Relaxed point defects in MnZrB2O6 (R-3)

Each is one defect in a periodic cell, named by the atoms that it adds and removes. Nearby atoms may have rearranged, and its site needn't be the most stable one. Unless it was free, the lattice is the bulk crystal's, which may come from another functional.

One interstitial H atom (B4HMn2O12Zr2, net moment 1 μB), relaxed in r2SCAN+U with the lattice free:
21
Lattice="-4.8321 -0.0056 -0.0206 4.8402 8.4642 0.2044 -2.4468 -9.9851 -5.5034" pbc="T T T"
Mn -0.046 -5.746 -5.397
O -4.019 -7.375 -4.133
O -1.718 -5.453 -4.118
O -3.774 -4.251 -4.057
B -2.388 -4.267 -4.078
O -1.696 -3.061 -4.028
O 0.745 -1.329 -3.928
B 0.177 -0.096 -3.917
O -1.252 -0.032 -3.832
H -1.568 -0.893 -3.518
Zr -4.825 -3.021 -2.748
Zr 2.384 1.507 -2.517
O -1.143 -1.57 -1.563
B -2.518 -1.466 -1.419
O -3.111 -0.238 -1.312
O -0.728 1.587 -1.272
O -0.745 3.973 -1.268
B -0.035 2.778 -1.207
O 1.33 2.824 -1.185
O 1.573 5.843 -1.221
Mn -0.146 -0.197 -0.266
